Relaxed structures from a DFT study of an adatom of Pd on free-standing monolayer h-BN

They can include metastable forms and reference structures, such as a clean host or a free molecule. Learned potentials proposed many of the starting structures, and made any amorphous part.

A slab (B81N81Pd, charge +2), relaxed in r2SCAN+rVV10:
163
Lattice="22.4948 0 0 -11.2474 19.4811 0 0 0 16" pbc="T T F"
N -0.003 10.107 6.85
N 2.497 10.107 6.847
N 4.996 10.108 6.849
B 1.247 10.828 6.847
B 3.745 10.83 6.847
N 1.247 12.272 6.845
N 3.747 12.273 6.847
B -0.004 12.995 6.848
B 2.498 12.995 6.845
N -0.003 14.437 6.849
N 2.497 14.437 6.847
B 1.247 15.157 6.848
B 5.01 0.009 6.94
B 7.501 0.009 6.892
B 9.998 0.008 6.863
B 12.494 0.006 6.854
B 14.99 0.008 6.862
B 17.488 0.009 6.89
B 19.979 0.009 6.938
N 12.494 1.45 6.853
N 4.998 1.451 6.93
N 7.497 1.45 6.889
N 9.996 1.45 6.862
N 14.993 1.45 6.862
N 17.491 1.45 6.888
N 19.99 1.451 6.93
B 3.756 2.181 6.938
B 6.254 2.176 6.9
B 8.749 2.171 6.871
B 11.244 2.173 6.855
B 13.744 2.173 6.855
B 16.239 2.171 6.871
B 18.735 2.176 6.901
B 21.233 2.181 6.938
N -1.255 3.617 6.913
N 1.247 3.614 6.921
N 3.749 3.617 6.912
N 6.247 3.615 6.888
N 8.746 3.615 6.865
N 11.245 3.614 6.853
N 13.744 3.614 6.854
N 16.242 3.615 6.867
N 18.741 3.615 6.889
B -2.507 4.339 6.892
B -0.007 4.341 6.905
B 2.501 4.341 6.904
B 5.001 4.339 6.89
B 7.498 4.339 6.87
B 9.998 4.337 6.856
B 12.494 4.334 6.852
B 14.991 4.337 6.858
B 17.491 4.339 6.873
N -2.504 5.78 6.877
N -0.003 5.778 6.883
N 2.497 5.778 6.882
N 4.997 5.78 6.873
N 7.496 5.779 6.861
N 9.995 5.779 6.853
N 12.494 5.779 6.851
N 14.993 5.779 6.856
N 17.492 5.779 6.865
B -3.755 6.503 6.866
B -1.254 6.503 6.873
B 1.247 6.501 6.874
B 3.747 6.503 6.87
B 6.249 6.502 6.861
B 8.746 6.499 6.854
B 11.243 6.501 6.851
B 13.745 6.501 6.853
B 16.242 6.499 6.859
N -3.753 7.944 6.86
N -1.253 7.943 6.861
N 1.247 7.942 6.86
N 3.747 7.943 6.857
N 6.246 7.943 6.854
N 8.745 7.943 6.852
N 11.245 7.943 6.854
N 13.744 7.943 6.856
N 16.243 7.943 6.858
B -5.001 8.665 6.859
B -2.503 8.664 6.858
B -0.005 8.666 6.856
B 2.498 8.666 6.854
B 4.997 8.664 6.852
B 7.495 8.665 6.852
B 9.996 8.664 6.855
B 12.494 8.661 6.858
B 14.992 8.664 6.859
N -5.002 10.107 6.861
N -2.502 10.108 6.855
N 7.495 10.107 6.854
N 9.995 10.107 6.862
N 12.494 10.107 6.868
N 14.994 10.107 6.867
B -6.251 10.825 6.868
B -3.753 10.829 6.859
B -1.252 10.83 6.851
B 6.247 10.829 6.852
B 8.745 10.825 6.862
B 11.243 10.826 6.872
B 13.746 10.826 6.874
N -6.251 12.271 6.88
N -3.752 12.272 6.864
N -1.253 12.273 6.851
N 6.246 12.272 6.857
N 8.745 12.271 6.873
N 11.244 12.27 6.889
N 13.744 12.27 6.892
B -7.501 12.988 6.895
B -5 12.992 6.876
B -2.502 12.992 6.859
B 4.996 12.992 6.853
B 7.494 12.992 6.869
B 9.994 12.988 6.891
B 12.494 12.984 6.902
N -7.5 14.434 6.917
N -5.002 14.437 6.887
N -2.503 14.437 6.863
N 4.997 14.437 6.858
N 7.496 14.437 6.881
N 9.994 14.434 6.913
N 12.494 14.434 6.932
B 11.24 15.145 6.939
B 13.748 15.145 6.941
B -6.249 15.152 6.908
B -3.752 15.158 6.878
B -1.251 15.159 6.857
B 3.744 15.159 6.853
B 6.245 15.158 6.872
B 8.743 15.152 6.904
N -6.252 16.602 6.924
N -3.752 16.602 6.885
N -1.253 16.602 6.86
N 1.247 16.602 6.85
N 3.746 16.602 6.857
N 6.246 16.602 6.881
N 8.745 16.602 6.921
B -4.995 17.324 6.907
B -2.499 17.323 6.873
B -0.003 17.324 6.855
B 2.497 17.324 6.853
B 4.993 17.323 6.87
B 7.488 17.324 6.904
N -4.998 18.767 6.915
N -2.501 18.767 6.876
N -0.003 18.766 6.856
N 2.496 18.766 6.855
N 4.994 18.767 6.873
N 7.492 18.767 6.912
B 2.525 0.023 7.006
B 22.463 0.023 7.005
N -0.006 1.455 6.974
N 2.499 1.455 6.975
B 1.247 2.181 6.955
N -8.748 16.596 6.977
N 11.241 16.596 6.976
B -7.493 17.318 6.957
B 9.986 17.318 6.955
B 12.494 17.29 7.007
N -7.495 18.766 6.976
N 9.988 18.766 6.975
N -10.001 18.766 7.057
Pd -10.018 18.743 9.155

A slab (B81N81Pd, charge +2), relaxed in r2SCAN+rVV10:
163
Lattice="22.4948 0 0 -11.2474 19.4811 0 0 0 16" pbc="T T F"
B 2.513 0.004 6.929
B 5.004 0.003 6.882
B 7.502 0.002 6.858
B 9.998 0 6.852
B 12.494 0.002 6.859
B 14.992 0.003 6.884
B 17.482 0.004 6.932
N 2.502 1.445 6.92
N 5.001 1.445 6.878
N 7.499 1.444 6.857
N 9.998 1.444 6.852
N 12.496 1.444 6.859
N 14.995 1.444 6.882
N 17.494 1.445 6.925
B 1.259 2.176 6.931
B 3.757 2.17 6.89
B 6.253 2.166 6.863
B 8.748 2.167 6.852
B 11.248 2.167 6.853
B 13.743 2.166 6.866
B 16.238 2.17 6.895
B 18.737 2.176 6.935
N -1.25 3.608 6.919
N 1.252 3.611 6.906
N 3.751 3.61 6.879
N 6.25 3.609 6.859
N 8.749 3.609 6.851
N 11.247 3.609 6.852
N 13.746 3.609 6.862
N 16.245 3.61 6.884
N 18.744 3.611 6.911
B -2.504 4.335 6.903
B 0.005 4.335 6.9
B 2.504 4.333 6.883
B 5.001 4.333 6.864
B 7.501 4.331 6.853
B 9.998 4.329 6.85
B 12.495 4.331 6.855
B 14.995 4.333 6.868
B 17.492 4.333 6.888
N -2.5 5.773 6.881
N 0.001 5.772 6.879
N 2.501 5.774 6.869
N 5 5.773 6.857
N 7.499 5.773 6.852
N 9.998 5.773 6.851
N 12.497 5.773 6.853
N 14.996 5.773 6.861
N 17.495 5.774 6.873
B -3.75 6.497 6.871
B -1.249 6.495 6.873
B 1.251 6.497 6.868
B 3.753 6.497 6.859
B 6.25 6.493 6.853
B 8.747 6.495 6.851
B 11.249 6.495 6.851
B 13.746 6.493 6.855
B 16.243 6.497 6.862
N -3.749 7.937 6.86
N -1.249 7.937 6.861
N 1.25 7.937 6.858
N 3.75 7.938 6.854
N 6.249 7.937 6.852
N 8.748 7.937 6.852
N 11.248 7.937 6.853
N 13.747 7.937 6.854
N 16.246 7.938 6.857
B -4.999 8.658 6.856
B -2.501 8.66 6.857
B 0.002 8.66 6.856
B 2.5 8.658 6.854
B 4.998 8.659 6.853
B 7.5 8.658 6.854
B 9.998 8.656 6.855
B 12.496 8.658 6.855
B 14.997 8.659 6.855
N -4.999 10.102 6.854
N -2.499 10.102 6.853
N 0 10.102 6.852
N 2.5 10.102 6.852
N 4.999 10.101 6.855
N 7.499 10.101 6.859
N 9.998 10.101 6.862
N 12.497 10.101 6.86
N 14.997 10.101 6.856
B -6.25 10.823 6.856
B -3.748 10.824 6.853
B -1.249 10.822 6.851
B 1.249 10.824 6.851
B 3.751 10.823 6.854
B 6.248 10.819 6.86
B 8.747 10.82 6.866
B 11.249 10.82 6.867
B 13.748 10.819 6.862
N -6.248 12.266 6.86
N -3.749 12.267 6.853
N -1.249 12.266 6.85
N 1.25 12.267 6.852
N 3.75 12.266 6.858
N 6.248 12.265 6.87
N 8.748 12.265 6.881
N 11.248 12.265 6.882
N 13.748 12.265 6.872
B -7.496 12.986 6.87
B -4.998 12.986 6.857
B -2.501 12.989 6.851
B 0.002 12.989 6.851
B 2.5 12.986 6.856
B 4.997 12.986 6.868
B 7.498 12.982 6.884
B 9.998 12.979 6.892
B 12.498 12.982 6.885
N -7.499 14.431 6.88
N -4.999 14.431 6.861
N -2.499 14.431 6.852
N 0.001 14.431 6.852
N 2.5 14.431 6.86
N 5 14.431 6.878
N 7.497 14.428 6.905
N 9.998 14.428 6.92
N 12.499 14.428 6.906
B -8.745 15.146 6.9
B 6.246 15.146 6.899
B 8.744 15.139 6.93
B 11.252 15.139 6.93
B -6.248 15.152 6.872
B -3.747 15.154 6.856
B -1.249 15.152 6.851
B 1.248 15.154 6.856
B 3.749 15.152 6.871
N -8.748 16.596 6.916
N -6.248 16.596 6.878
N -3.749 16.596 6.858
N -1.249 16.596 6.852
N 1.25 16.596 6.858
N 3.749 16.596 6.878
N 6.249 16.596 6.916
B -9.989 17.312 6.949
B -7.491 17.318 6.898
B -4.996 17.317 6.867
B -2.5 17.318 6.854
B 0.001 17.318 6.854
B 2.497 17.317 6.868
B 4.992 17.318 6.899
B 7.49 17.312 6.949
N -7.495 18.761 6.903
N -4.997 18.761 6.868
N -2.499 18.761 6.854
N 0 18.761 6.854
N 2.498 18.761 6.869
N 4.996 18.761 6.906
B 0.029 0.017 6.998
B 19.967 0.017 7.001
N 0.003 1.449 6.969
N 19.993 1.449 6.972
B -1.25 2.175 6.952
N 8.745 16.59 6.968
N 11.251 16.59 6.968
B 9.998 17.284 6.998
N -9.991 18.76 6.967
N 7.492 18.76 6.969
N 9.998 18.76 7.051
Pd 9.992 18.759 9.15

A slab (B81N81Pd, charge +2, net moment 2 μB), relaxed in r2SCAN+rVV10:
163
Lattice="22.4948 0 0 -11.2474 19.4811 0 0 0 16" pbc="T T F"
B 7.505 0.002 6.926
B 10 -0.001 6.908
B 12.496 0.001 6.903
B 14.995 0.001 6.907
B 17.488 0 6.925
N 5.005 1.445 6.94
N 7.502 1.444 6.914
N 10 1.443 6.904
N 12.498 1.443 6.905
N 14.996 1.443 6.916
N 17.494 1.443 6.946
B 3.768 2.175 6.949
B 6.259 2.168 6.918
B 8.752 2.167 6.904
B 11.25 2.166 6.903
B 13.746 2.164 6.911
B 16.241 2.167 6.934
N 3.754 3.611 6.941
N 6.253 3.61 6.909
N 8.751 3.608 6.9
N 11.249 3.608 6.903
N 13.747 3.608 6.916
N 16.246 3.608 6.944
B 5.008 4.336 6.918
B 7.505 4.332 6.901
B 10.001 4.329 6.901
B 12.497 4.331 6.909
B 14.996 4.331 6.929
N 5.002 5.774 6.914
N 7.501 5.774 6.9
N 10 5.773 6.902
N 12.498 5.772 6.912
N 14.997 5.772 6.931
B 3.754 6.497 6.926
B 6.253 6.495 6.905
B 8.75 6.496 6.901
B 11.25 6.495 6.908
B 13.747 6.492 6.921
B 16.244 6.495 6.942
N 1.25 7.935 6.945
N 3.75 7.937 6.919
N 6.25 7.938 6.904
N 8.749 7.937 6.904
N 11.249 7.937 6.912
N 13.747 7.937 6.925
N 16.246 7.937 6.939
B -5 8.657 6.944
B 0.001 8.659 6.946
B 2.501 8.657 6.926
B 5 8.66 6.908
B 7.501 8.659 6.903
B 9.999 8.656 6.91
B 12.497 8.658 6.922
B 14.998 8.659 6.933
N -4.999 10.101 6.941
N -2.499 10.101 6.94
N 0 10.1 6.932
N 2.5 10.101 6.917
N 4.999 10.101 6.905
N 7.499 10.101 6.905
N 9.999 10.1 6.916
N 12.498 10.101 6.931
N 14.997 10.101 6.939
B -6.249 10.822 6.944
B -3.748 10.823 6.94
B -1.25 10.821 6.932
B 1.249 10.823 6.92
B 3.751 10.823 6.907
B 6.249 10.821 6.903
B 8.747 10.822 6.911
B 11.249 10.821 6.929
B 13.747 10.819 6.942
N -3.749 12.266 6.94
N -1.25 12.265 6.926
N 1.249 12.265 6.913
N 3.749 12.265 6.903
N 6.248 12.265 6.902
N 8.748 12.265 6.916
N 11.248 12.264 6.944
B -2.501 12.988 6.932
B 0.001 12.987 6.917
B 2.499 12.985 6.904
B 4.997 12.987 6.899
B 7.499 12.985 6.907
B 9.997 12.981 6.934
N -2.5 14.431 6.932
N -0.001 14.43 6.913
N 2.499 14.43 6.901
N 4.999 14.43 6.896
N 7.498 14.428 6.908
N 9.998 14.428 6.946
B 6.247 15.149 6.897
B 8.745 15.144 6.924
B -3.748 15.152 6.946
B -1.25 15.15 6.92
B 1.248 15.152 6.904
B 3.75 15.152 6.896
N -3.75 16.596 6.945
N -1.25 16.595 6.917
N 1.25 16.595 6.903
N 3.749 16.595 6.896
N 6.248 16.594 6.896
N 8.746 16.591 6.922
B -2.499 17.318 6.926
B 0.001 17.317 6.907
B 2.498 17.315 6.899
B 4.995 17.316 6.898
B 7.493 17.313 6.907
N -2.498 18.76 6.919
N 0 18.759 6.905
N 2.499 18.759 6.902
N 4.998 18.76 6.908
N 7.495 18.759 6.923
N 9.985 18.752 6.935
B 2.528 0.009 7.045
B 5.011 0.004 6.966
N 2.51 1.449 6.991
N 19.994 1.442 7.021
B 1.272 2.184 7.046
B 18.736 2.169 6.987
N 1.253 3.609 7.021
N 18.745 3.607 6.999
B -0.001 4.337 7.033
B 2.51 4.337 6.967
B 17.491 4.331 6.967
B 19.987 4.335 7.02
N -2.5 5.772 6.994
N 0.001 5.77 6.999
N 2.502 5.773 6.952
N 17.495 5.773 6.961
B -3.751 6.496 6.969
B -1.252 6.495 6.986
B 1.252 6.497 6.965
N -3.749 7.936 6.954
N -1.25 7.936 6.961
B -2.501 8.659 6.951
N -6.249 12.265 6.955
N 13.747 12.264 6.961
B -7.496 12.984 6.969
B -4.998 12.985 6.952
B 12.497 12.981 6.967
N -7.498 14.429 6.994
N -4.999 14.43 6.962
N 12.497 14.429 7
B -6.248 15.149 6.987
B 11.246 15.14 6.987
B 13.749 15.141 7.02
N -6.25 16.596 6.999
N 11.247 16.594 7.02
B -7.492 17.311 7.032
B -4.995 17.316 6.965
B 9.988 17.303 6.953
N -7.495 18.761 7.02
N -4.996 18.761 6.952
B 8.732 19.479 6.953
B 11.216 19.462 7.03
N 0.003 1.441 7.149
B 21.22 2.179 7.089
N -1.251 3.608 7.068
N -8.748 16.593 7.067
B 12.497 17.287 7.087
N -9.998 18.763 7.147
Pd 0.735 0.419 9.104

A slab (B81N81Pd), relaxed in r2SCAN+rVV10:
163
Lattice="22.4948 0 0 -11.2474 19.4811 0 0 0 16" pbc="T T F"
B 7.501 0 6.935
B 9.999 0 6.897
B 12.497 0 6.882
B 14.996 0 6.896
B 17.494 0 6.934
N 7.5 1.443 6.934
N 9.999 1.443 6.896
N 12.497 1.443 6.882
N 14.996 1.443 6.896
N 17.495 1.443 6.933
B 8.749 2.165 6.911
B 11.248 2.164 6.886
B 13.747 2.164 6.885
B 16.246 2.165 6.91
N 6.25 3.608 6.936
N 8.749 3.608 6.903
N 11.248 3.607 6.882
N 13.747 3.607 6.881
N 16.246 3.608 6.902
N 18.745 3.608 6.934
B -2.5 4.331 6.936
B 5 4.331 6.938
B 7.499 4.329 6.912
B 9.998 4.329 6.888
B 12.497 4.329 6.879
B 14.997 4.329 6.887
B 17.496 4.329 6.91
N -2.5 5.774 6.913
N 0 5.774 6.924
N 2.5 5.774 6.925
N 5 5.773 6.916
N 7.499 5.772 6.899
N 9.998 5.772 6.884
N 12.497 5.772 6.877
N 14.997 5.772 6.882
N 17.496 5.772 6.897
B -3.749 6.494 6.898
B -1.25 6.495 6.908
B 1.25 6.495 6.913
B 3.75 6.495 6.91
B 6.249 6.494 6.901
B 8.749 6.493 6.888
B 11.248 6.493 6.88
B 13.747 6.493 6.879
B 16.246 6.494 6.886
N -3.749 7.937 6.885
N -1.25 7.937 6.889
N 1.25 7.938 6.89
N 3.75 7.937 6.891
N 6.249 7.937 6.889
N 8.748 7.936 6.885
N 11.248 7.936 6.883
N 13.747 7.936 6.882
N 16.247 7.936 6.883
B -4.999 8.658 6.883
B -2.499 8.658 6.882
B 0 8.659 6.882
B 2.5 8.659 6.883
B 4.999 8.658 6.885
B 7.499 8.658 6.886
B 9.998 8.658 6.888
B 12.497 8.658 6.888
B 14.997 8.658 6.886
N -4.998 10.101 6.885
N -2.499 10.101 6.874
N 0 10.101 6.869
N 2.5 10.101 6.87
N 4.999 10.101 6.877
N 7.498 10.101 6.888
N 9.998 10.101 6.898
N 12.497 10.1 6.903
N 14.997 10.101 6.897
B -6.248 10.822 6.897
B -3.749 10.822 6.881
B -1.249 10.823 6.869
B 1.25 10.823 6.865
B 3.749 10.823 6.871
B 6.249 10.822 6.884
B 8.748 10.822 6.899
B 11.248 10.822 6.911
B 13.747 10.822 6.911
N -6.247 12.264 6.912
N -3.748 12.265 6.886
N -1.249 12.265 6.867
N 1.25 12.266 6.86
N 3.749 12.265 6.869
N 6.248 12.265 6.889
N 8.747 12.264 6.914
N 11.247 12.264 6.934
N 13.747 12.264 6.934
B -7.497 12.985 6.935
B -4.998 12.986 6.906
B -2.499 12.987 6.879
B 0 12.987 6.864
B 2.5 12.987 6.864
B 4.999 12.987 6.881
B 7.498 12.986 6.908
B 9.997 12.985 6.936
N -4.997 14.429 6.921
N -2.498 14.43 6.886
N 0.001 14.43 6.867
N 2.499 14.43 6.867
N 4.998 14.43 6.888
N 7.497 14.429 6.922
B -6.246 15.15 6.949
B 8.746 15.15 6.949
B -3.748 15.151 6.909
B -1.249 15.151 6.879
B 1.25 15.152 6.868
B 3.749 15.151 6.88
B 6.248 15.151 6.91
N -3.747 16.594 6.921
N -1.249 16.594 6.886
N 1.25 16.595 6.873
N 3.749 16.594 6.886
N 6.247 16.594 6.921
B -4.996 17.316 6.949
B -2.498 17.316 6.906
B 0.001 17.316 6.88
B 2.499 17.316 6.88
B 4.998 17.316 6.906
B 7.496 17.315 6.949
N -2.497 18.759 6.912
N 0.001 18.759 6.884
N 2.499 18.759 6.884
N 4.997 18.759 6.911
B 5.004 -0.001 6.99
B 19.991 -0.001 6.989
N 5.001 1.444 6.986
N 19.994 1.444 6.985
N -0.002 1.452 7.02
N 2.502 1.452 7.02
B -1.252 2.169 6.989
B 1.25 2.17 7.003
B 3.752 2.169 6.99
B 6.25 2.165 6.952
B 18.745 2.165 6.951
N -1.251 3.611 6.96
N 1.25 3.612 6.968
N 3.751 3.611 6.961
B 0 4.332 6.951
B 2.5 4.332 6.952
B 12.497 12.986 6.951
N -7.496 14.427 6.959
N 9.996 14.427 6.959
N 12.497 14.428 6.984
B -8.745 15.148 6.989
B 11.245 15.148 6.988
N -8.741 16.588 7.02
N -6.245 16.593 6.967
N 8.745 16.593 6.966
N 11.241 16.588 7.019
B -7.493 17.314 7.004
B 9.993 17.314 7.002
N -9.997 18.759 7.024
N -7.489 18.757 7.021
N -4.995 18.759 6.959
N 7.495 18.759 6.958
N 9.988 18.757 7.02
B 2.514 0.008 7.079
B 22.48 0.008 7.081
B 12.498 17.299 7.078
Pd -10.016 18.774 9.14

A slab (B81N81Pd, charge +1, net moment 1 μB), relaxed in r2SCAN+rVV10:
163
Lattice="22.4948 0 0 -11.2474 19.4811 0 0 0 16" pbc="T T F"
B 10.001 0.002 6.945
B 12.497 0.001 6.943
B 14.993 0.001 6.942
B 17.487 0.001 6.944
N 5.005 1.445 6.945
N 7.502 1.445 6.94
N 10 1.444 6.942
N 12.498 1.444 6.945
B 3.769 2.176 6.945
B 6.26 2.17 6.936
B 8.754 2.167 6.938
B 11.249 2.166 6.943
N 3.754 3.611 6.946
N 6.253 3.61 6.931
N 8.751 3.609 6.936
N 11.249 3.608 6.945
B 5.01 4.336 6.937
B 7.505 4.333 6.933
B 10.002 4.331 6.941
N 5.002 5.774 6.941
N 7.501 5.774 6.936
N 10 5.773 6.944
B 6.255 6.497 6.938
B 8.752 6.495 6.941
N 6.251 7.938 6.942
N 8.75 7.937 6.945
B 5.002 8.66 6.946
B 7.501 8.659 6.944
N 5 10.101 6.945
N 7.5 10.101 6.946
B 3.75 10.822 6.948
B 6.25 10.822 6.943
N 3.749 12.265 6.944
N 6.249 12.265 6.94
B 2.499 12.987 6.947
B 4.998 12.985 6.938
B 7.497 12.983 6.942
N 2.499 14.43 6.942
N 4.999 14.43 6.932
N 7.498 14.428 6.936
B 6.246 15.149 6.928
B 8.745 15.143 6.944
B 1.249 15.152 6.946
B 3.748 15.151 6.934
N 1.25 16.595 6.944
N 3.749 16.595 6.932
N 6.248 16.594 6.922
N 8.746 16.591 6.932
B 0 17.317 6.948
B 2.498 17.317 6.938
B 4.995 17.315 6.928
B 7.491 17.312 6.922
N 0.001 18.76 6.945
N 2.499 18.76 6.94
N 4.997 18.76 6.936
N 7.495 18.759 6.932
N 9.985 18.752 6.922
B 2.528 0.009 7.028
B 5.013 0.004 6.972
B 7.505 0.002 6.952
N 2.51 1.449 6.97
N 14.996 1.444 6.951
N 17.495 1.444 6.966
N 19.994 1.442 7.018
B 1.272 2.184 7.029
B 13.745 2.166 6.95
B 16.241 2.167 6.964
B 18.734 2.169 6.999
N 1.253 3.609 7.017
N 13.747 3.608 6.956
N 16.246 3.608 6.977
N 18.745 3.608 7.018
B -0.001 4.337 7.038
B 2.51 4.339 6.973
B 12.498 4.331 6.952
B 14.994 4.331 6.967
B 17.49 4.333 6.996
B 19.987 4.336 7.035
N -2.5 5.772 7.019
N 0.001 5.77 7.017
N 2.502 5.773 6.971
N 12.498 5.773 6.956
N 14.997 5.772 6.972
N 17.495 5.772 6.995
B -3.753 6.497 7.001
B -1.252 6.497 7.012
B 1.253 6.497 6.988
B 3.755 6.498 6.953
B 11.249 6.494 6.951
B 13.746 6.495 6.965
B 16.244 6.495 6.982
N -3.749 7.936 6.992
N -1.25 7.935 6.995
N 1.251 7.935 6.977
N 3.751 7.937 6.953
N 11.249 7.937 6.956
N 13.747 7.937 6.968
N 16.246 7.937 6.981
B -5 8.659 6.985
B -2.501 8.659 6.989
B 0 8.659 6.981
B 2.502 8.66 6.961
B 10 8.658 6.952
B 12.498 8.657 6.965
B 14.996 8.658 6.976
N -4.999 10.101 6.983
N -2.5 10.1 6.981
N 0 10.1 6.972
N 2.5 10.1 6.957
N 9.999 10.101 6.956
N 12.498 10.101 6.972
N 14.997 10.101 6.981
B -6.249 10.821 6.985
B -3.75 10.822 6.981
B -1.25 10.823 6.974
B 1.25 10.823 6.961
B 8.749 10.82 6.951
B 11.248 10.819 6.968
B 13.747 10.819 6.982
N -6.249 12.265 6.992
N -3.75 12.266 6.981
N -1.25 12.265 6.968
N 1.25 12.265 6.955
N 8.749 12.265 6.951
N 11.248 12.264 6.977
N 13.747 12.265 6.995
B -4.998 12.985 6.989
B -2.499 12.987 6.973
B 0 12.987 6.959
B 9.997 12.981 6.964
B 12.498 12.979 6.996
B 14.997 12.982 7.002
N -7.498 14.429 7.019
N -5 14.431 6.995
N -2.5 14.431 6.971
N -0.001 14.43 6.955
N 9.998 14.428 6.966
N 12.497 14.429 7.018
B -6.247 15.147 7.011
B 11.245 15.139 6.999
B 13.749 15.141 7.035
B -3.748 15.151 6.981
B -1.249 15.152 6.961
N -6.25 16.596 7.016
N -3.75 16.596 6.976
N -1.25 16.595 6.956
N 11.246 16.594 7.017
B -7.492 17.311 7.037
B -4.994 17.317 6.987
B -2.497 17.317 6.96
B 9.988 17.302 6.95
N -7.495 18.761 7.016
N -4.997 18.761 6.97
N -2.498 18.76 6.952
B 8.731 19.479 6.951
B 11.216 19.462 7.01
N 0.003 1.441 7.122
B 21.221 2.179 7.078
N -1.251 3.608 7.069
N -8.748 16.593 7.068
B 12.498 17.288 7.077
N -9.998 18.763 7.12
Pd 0.747 0.43 9.078

A slab (B81N81Pd, charge +1, net moment 1 μB), relaxed in r2SCAN+rVV10:
163
Lattice="22.4948 0 0 -11.2474 19.4811 0 0 0 16" pbc="T T F"
B 5.014 0.005 6.92
B 7.506 0.003 6.888
B 10.002 0.002 6.87
B 12.498 0.001 6.864
B 14.994 0.002 6.871
B 17.49 0.003 6.889
B 19.981 0.005 6.92
N -0.002 1.449 6.944
N 2.503 1.448 6.946
N 5.002 1.445 6.915
N 7.501 1.445 6.886
N 10 1.444 6.869
N 12.498 1.444 6.864
N 14.996 1.444 6.87
N 17.495 1.445 6.887
N 19.994 1.445 6.915
B 1.251 2.176 6.931
B 3.761 2.175 6.92
B 6.258 2.17 6.894
B 8.754 2.167 6.874
B 11.25 2.166 6.864
B 13.747 2.166 6.865
B 16.242 2.167 6.876
B 18.738 2.17 6.895
B 21.235 2.176 6.92
N -1.251 3.61 6.904
N 1.251 3.608 6.908
N 3.752 3.61 6.903
N 6.251 3.609 6.886
N 8.75 3.609 6.871
N 11.249 3.608 6.863
N 13.747 3.608 6.863
N 16.246 3.609 6.872
N 18.745 3.609 6.887
B -2.504 4.335 6.889
B -0.003 4.335 6.898
B 2.504 4.335 6.897
B 5.006 4.334 6.888
B 7.503 4.332 6.874
B 10.001 4.331 6.864
B 12.498 4.33 6.861
B 14.995 4.331 6.865
B 17.493 4.333 6.876
N -2.5 5.773 6.879
N 0 5.772 6.884
N 2.501 5.772 6.884
N 5.001 5.773 6.877
N 7.5 5.773 6.869
N 9.999 5.773 6.863
N 12.498 5.773 6.861
N 14.997 5.773 6.863
N 17.496 5.773 6.87
B -3.751 6.496 6.871
B -1.251 6.497 6.877
B 1.251 6.496 6.878
B 3.752 6.497 6.876
B 6.253 6.496 6.87
B 8.751 6.494 6.864
B 11.249 6.494 6.861
B 13.747 6.494 6.862
B 16.245 6.494 6.865
N -3.749 7.937 6.867
N -1.249 7.937 6.869
N 1.251 7.936 6.87
N 3.751 7.937 6.869
N 6.25 7.937 6.866
N 8.749 7.937 6.863
N 11.249 7.937 6.863
N 13.748 7.937 6.863
N 16.247 7.937 6.864
B -4.999 8.658 6.865
B -2.499 8.659 6.866
B 0 8.66 6.867
B 2.501 8.66 6.867
B 5.001 8.659 6.865
B 7.5 8.658 6.864
B 9.999 8.657 6.864
B 12.498 8.656 6.865
B 14.997 8.657 6.865
N -4.998 10.101 6.866
N -2.499 10.102 6.864
N 0.001 10.101 6.863
N 2.501 10.101 6.863
N 5 10.101 6.864
N 7.5 10.101 6.866
N 9.999 10.1 6.869
N 12.498 10.1 6.871
N 14.997 10.1 6.87
B -6.247 10.819 6.87
B -3.748 10.822 6.866
B -1.249 10.823 6.863
B 1.251 10.823 6.862
B 3.75 10.823 6.863
B 6.25 10.822 6.865
B 8.749 10.819 6.87
B 11.248 10.818 6.875
B 13.748 10.818 6.875
N -6.248 12.265 6.878
N -3.749 12.266 6.869
N -1.249 12.266 6.863
N 1.251 12.266 6.861
N 3.751 12.266 6.863
N 6.25 12.266 6.869
N 8.749 12.265 6.878
N 11.248 12.264 6.886
N 13.748 12.264 6.886
B -7.496 12.98 6.888
B -4.997 12.985 6.876
B -2.498 12.987 6.866
B 0.001 12.988 6.862
B 2.501 12.988 6.862
B 4.999 12.986 6.867
B 7.498 12.984 6.876
B 9.997 12.98 6.888
B 12.498 12.978 6.894
N -7.496 14.428 6.903
N -4.999 14.431 6.883
N -2.499 14.431 6.87
N 0.001 14.431 6.863
N 2.501 14.431 6.863
N 5.001 14.431 6.87
N 7.5 14.431 6.883
N 9.998 14.428 6.903
N 12.498 14.428 6.915
B -6.245 15.146 6.897
B 8.746 15.146 6.897
B 11.245 15.137 6.92
B 13.752 15.137 6.919
B -3.746 15.151 6.878
B -1.247 15.153 6.866
B 1.251 15.152 6.863
B 3.749 15.153 6.867
B 6.248 15.151 6.878
N -8.744 16.59 6.944
N -6.248 16.596 6.908
N -3.748 16.596 6.883
N -1.249 16.596 6.868
N 1.251 16.596 6.864
N 3.75 16.596 6.869
N 6.25 16.596 6.884
N 8.749 16.595 6.908
N 11.246 16.59 6.946
B -7.487 17.312 6.93
B -4.991 17.318 6.897
B -2.495 17.318 6.876
B 0.002 17.318 6.865
B 2.5 17.318 6.866
B 4.996 17.318 6.876
B 7.492 17.318 6.897
B 9.989 17.311 6.93
N -7.492 18.76 6.946
N -4.995 18.761 6.903
N -2.497 18.761 6.877
N 0.001 18.761 6.866
N 2.5 18.761 6.866
N 4.998 18.761 6.878
N 7.496 18.761 6.903
N 9.993 18.76 6.946
B 2.53 0.017 6.967
B 22.467 0.018 6.966
B 12.499 17.283 6.966
N -9.996 18.76 7.024
Pd -10.09 18.712 9.139
